Relaxed structures from a DFT study of these cases:
- tricarbonyl(cycloheptatriene)molybdenum adsorbed on a full inhibitor layer of butanal (bound by butanal → C4H7O* + ½ H2; 5.6 per nm²) on bare TiN(100)
- the reaction [C4H7O]* + Mo(cht)(CO)3 → [C4H7O]Mo(cht)(CO)2* + CO (Mo(cht)(CO)3 = tricarbonyl(cycloheptatriene)molybdenum) at a full inhibitor layer of butanal (bound by butanal → C4H7O* + ½ H2; 5.6 per nm²) on bare TiN(100)
- the reaction Mo(cht)(CO)3 → C10H7MoO3* + H* (by C-H scission, on the surface's metal atoms; Mo(cht)(CO)3 = tricarbonyl(cycloheptatriene)molybdenum) at a full inhibitor layer of butanal (bound by butanal → C4H7O* + ½ H2; 5.6 per nm²) on bare TiN(100)
- tricarbonyl(cycloheptatriene)molybdenum adsorbed on a full inhibitor layer of butanal (bound by butanal → C4H7O* + ½ H2; 5.6 per nm²), less one molecule per cell, on bare TiN(100)
- the reaction [C4H7O]* + Mo(cht)(CO)3 → [C4H7O]Mo(cht)(CO)2* + CO (Mo(cht)(CO)3 = tricarbonyl(cycloheptatriene)molybdenum) at a full inhibitor layer of butanal (bound by butanal → C4H7O* + ½ H2; 5.6 per nm²), less one molecule per cell, on bare TiN(100)

They can include metastable forms and reference structures, such as a clean host or a free molecule. Learned potentials proposed many of the starting structures, and made any amorphous part.

A slab (C45H71MoN80O11Ti80), relaxed in r2SCAN+rVV10 with the first 80 atoms held:
288
Lattice="13.3585 0 0 0 13.3585 0 0 0 30" pbc="T T F"
N 0 0 6
N 6.679 0 6
Ti 4.676 0.668 6
Ti 11.355 0.668 6
N 2.672 1.336 6
N 9.351 1.336 6
Ti 0.668 2.004 6
Ti 7.347 2.004 6
N 5.343 2.672 6
N 12.023 2.672 6
Ti 3.34 3.34 6
Ti 10.019 3.34 6
N 1.336 4.008 6
N 8.015 4.008 6
Ti 6.011 4.676 6
Ti 12.691 4.676 6
N 4.008 5.343 6
N 10.687 5.343 6
Ti 2.004 6.011 6
Ti 8.683 6.011 6
N 0 6.679 6
N 6.679 6.679 6
Ti 4.676 7.347 6
Ti 11.355 7.347 6
N 2.672 8.015 6
N 9.351 8.015 6
Ti 0.668 8.683 6
Ti 7.347 8.683 6
N 5.343 9.351 6
N 12.023 9.351 6
Ti 3.34 10.019 6
Ti 10.019 10.019 6
N 1.336 10.687 6
N 8.015 10.687 6
Ti 6.011 11.355 6
Ti 12.691 11.355 6
N 4.008 12.023 6
N 10.687 12.023 6
Ti 2.004 12.691 6
Ti 8.683 12.691 6
Ti 0 0 8.112
Ti 6.679 0 8.112
N 4.676 0.668 8.112
N 11.355 0.668 8.112
Ti 2.672 1.336 8.112
Ti 9.351 1.336 8.112
N 0.668 2.004 8.112
N 7.347 2.004 8.112
Ti 5.343 2.672 8.112
Ti 12.023 2.672 8.112
N 3.34 3.34 8.112
N 10.019 3.34 8.112
Ti 1.336 4.008 8.112
Ti 8.015 4.008 8.112
N 6.011 4.676 8.112
N 12.691 4.676 8.112
Ti 4.008 5.343 8.112
Ti 10.687 5.343 8.112
N 2.004 6.011 8.112
N 8.683 6.011 8.112
Ti 0 6.679 8.112
Ti 6.679 6.679 8.112
N 4.676 7.347 8.112
N 11.355 7.347 8.112
Ti 2.672 8.015 8.112
Ti 9.351 8.015 8.112
N 0.668 8.683 8.112
N 7.347 8.683 8.112
Ti 5.343 9.351 8.112
Ti 12.023 9.351 8.112
N 3.34 10.019 8.112
N 10.019 10.019 8.112
Ti 1.336 10.687 8.112
Ti 8.015 10.687 8.112
N 6.011 11.355 8.112
N 12.691 11.355 8.112
Ti 4.008 12.023 8.112
Ti 10.687 12.023 8.112
N 2.004 12.691 8.112
N 8.683 12.691 8.112
Ti 4.67 0.649 10.214
Ti 11.373 0.661 10.222
N 2.672 1.336 10.22
N 9.356 1.333 10.241
Ti 0.659 1.968 10.217
Ti 7.35 2.026 10.211
N 5.342 2.667 10.233
N 12.024 2.678 10.228
Ti 3.356 3.356 10.196
Ti 10.009 3.355 10.214
N 1.328 4.007 10.241
Ti 12.67 4.71 10.223
Ti 8.703 6.003 10.236
Ti 4.676 7.338 10.243
Ti 11.354 7.357 10.242
Ti 0.644 8.676 10.241
Ti 7.346 8.697 10.237
Ti 3.372 10.025 10.226
Ti 10.025 10.001 10.22
N 1.341 10.678 10.239
Ti 6.008 11.332 10.213
Ti 12.691 11.366 10.226
N 10.684 12.019 10.234
Ti 1.991 12.685 10.221
Ti 8.68 12.675 10.216
N 6.681 13.357 10.228
N 8.013 4.012 10.265
Ti 6.013 4.677 10.258
N 4.01 5.346 10.273
N 10.691 5.352 10.274
Ti 2.019 6.027 10.251
N 0.003 6.685 10.256
N 6.687 6.679 10.273
N 2.671 8.026 10.258
N 9.347 8.012 10.268
N 5.348 9.339 10.27
N 12.023 9.355 10.271
N 8.018 10.687 10.262
N 4.007 12.023 10.26
N 0.002 13.353 10.27
Ti 6.673 0.009 12.197
Ti 2.663 1.326 12.192
Ti 12.037 2.659 12.204
Ti 1.344 4.014 12.223
Ti 1.333 10.694 12.221
Ti 10.691 12.04 12.219
N 4.675 0.675 12.294
N 11.358 0.672 12.344
Ti 9.351 1.331 12.293
N 7.329 1.977 12.289
Ti 5.33 2.683 12.293
N 3.31 3.305 12.25
N 10.056 3.336 12.266
N 12.705 4.662 12.329
N 8.689 5.981 12.277
Ti 0.014 6.692 12.323
Ti 6.663 6.654 12.338
N 4.673 7.311 12.334
N 11.36 7.364 12.334
Ti 2.694 8.021 12.313
N 0.676 8.704 12.34
N 7.333 8.7 12.281
N 3.344 10.047 12.277
N 10.015 10.039 12.288
N 6.009 11.372 12.3
N 12.695 11.364 12.314
N 2 12.693 12.325
N 8.687 12.708 12.313
N 0.672 2.003 12.351
Ti 8.027 3.98 12.414
N 6.025 4.671 12.375
Ti 3.975 5.313 12.409
N 2.009 6.007 12.366
Ti 9.371 8.022 12.436
Ti 5.362 9.35 12.461
Ti 8.018 10.711 12.533
Ti 4.014 12.042 12.523
Ti 10.697 5.335 12.565
Ti 12.019 9.377 12.575
Ti 13.354 13.356 12.628
O 8.273 3.568 14.344
O 9.078 7.932 14.291
O 10.669 5.345 14.394
O 5.144 9.22 14.351
O 11.886 9.458 14.403
O 7.94 10.816 14.357
O 3.996 12.204 14.376
O 3.8 4.699 14.465
O 0.163 6.592 14.547
O 13.335 13.293 14.46
H 2.908 7.558 14.567
H 8.088 0.873 14.667
H 3.809 1.973 14.718
C 9.181 2.695 14.708
H 13.197 3.081 14.72
C 4.796 3.855 14.739
H 7.662 5.703 14.694
C 9.059 1.336 14.783
C 4.746 2.499 14.827
H 1.944 1.992 14.892
H 5.768 4.319 14.912
C 7.918 7.785 14.882
C 2.877 8.605 14.894
H 0.761 8.892 14.931
H 5.924 0.734 15.001
H 10.156 3.12 14.976
C 7.193 6.64 14.979
C 4.009 9.348 14.991
H 10.206 12.888 14.975
H 6.805 2.267 15.077
C 0.992 5.97 15.136
H 7.507 8.694 15.322
H 6.537 11.953 15.333
H 2.307 12.925 15.293
H 11.072 0.998 15.379
C 5.908 1.755 15.406
H 1.703 10.278 15.413
C 10.1 0.508 15.466
H 5.132 6.234 15.497
H 11.419 7.821 15.517
C 11.422 8.907 15.524
C 1.63 9.186 15.518
C 7.356 11.241 15.473
C 3.314 12.536 15.468
H 3.961 10.227 15.633
C 0.334 3.092 15.688
C 10.754 5.525 15.706
C 1.584 2.52 15.771
C 13.18 13.228 15.786
H 11.712 5.925 16.037
C 6.053 6.599 15.956
H 13.12 11.155 15.982
Mo 2.123 4.776 16.101
H 8.864 4.817 16.239
H 13.138 0.838 16.273
H 5.829 7.615 16.287
H 10.942 10.666 16.542
C 13.09 12.105 16.504
C 9.803 5.215 16.598
C 10.971 9.583 16.585
H 11.884 3.7 16.653
H 8.52 10.065 16.708
C 7.722 10.799 16.682
C 3.774 12.326 16.711
H 4.766 11.897 16.815
C 9.743 0.281 16.934
C 5.942 1.684 16.934
H 3.299 1.881 16.882
C 2.436 2.533 16.926
C 12.908 3.444 16.914
H 6.747 4.74 16.86
C 3.102 6.219 16.987
C 1.352 8.887 16.989
H 8.735 13.233 17.018
H 1.132 7.831 17.15
C 6.419 5.737 17.167
H 5.172 1.021 17.324
H 6.909 1.302 17.27
H 0.483 9.454 17.321
H 5.802 2.678 17.366
H 10.423 12.928 17.403
H 9.778 1.224 17.485
C 0.261 4.629 17.51
H 9.93 7.974 17.503
H 12.876 2.602 17.615
H 2.209 9.145 17.615
H 13.056 5.534 17.7
H 7.246 6.194 17.715
O 3.596 6.995 17.691
H 2.031 13.004 17.694
C 10.469 8.876 17.812
H 6.507 12.107 17.848
H 5.581 5.621 17.853
H 5.404 9.838 17.914
C 2.951 12.477 17.947
C 2.372 3.39 18.026
C 7.103 11.198 17.977
C 12.93 12.07 17.993
C 9.978 5.336 18.075
C 1.454 4.477 18.224
H 12.011 11.522 18.235
H 10.982 5.7 18.312
H 9.739 9.51 18.326
H 2.642 11.473 18.269
H 12.061 0.664 18.401
H 12.284 7.814 18.351
H 0.372 11.45 18.414
H 10.433 3.251 18.507
H 9.287 6.088 18.475
H 0.459 0.628 18.55
H 8.713 3.638 18.553
C 6.243 10.078 18.572
C 12.906 0.051 18.719
H 3.205 3.327 18.72
H 6.831 9.164 18.691
H 7.893 11.458 18.693
C 9.709 4.015 18.799
C 11.557 8.484 18.815
H 3.838 0.845 18.952
H 1.723 5.21 18.977
C 3.642 13.146 19.134
H 12.107 9.357 19.172
H 4.597 12.666 19.357
H 5.846 10.353 19.552
H 11.125 7.977 19.682
H 12.811 13.251 19.795
H 9.766 4.138 19.883
H 3.017 13.076 20.027
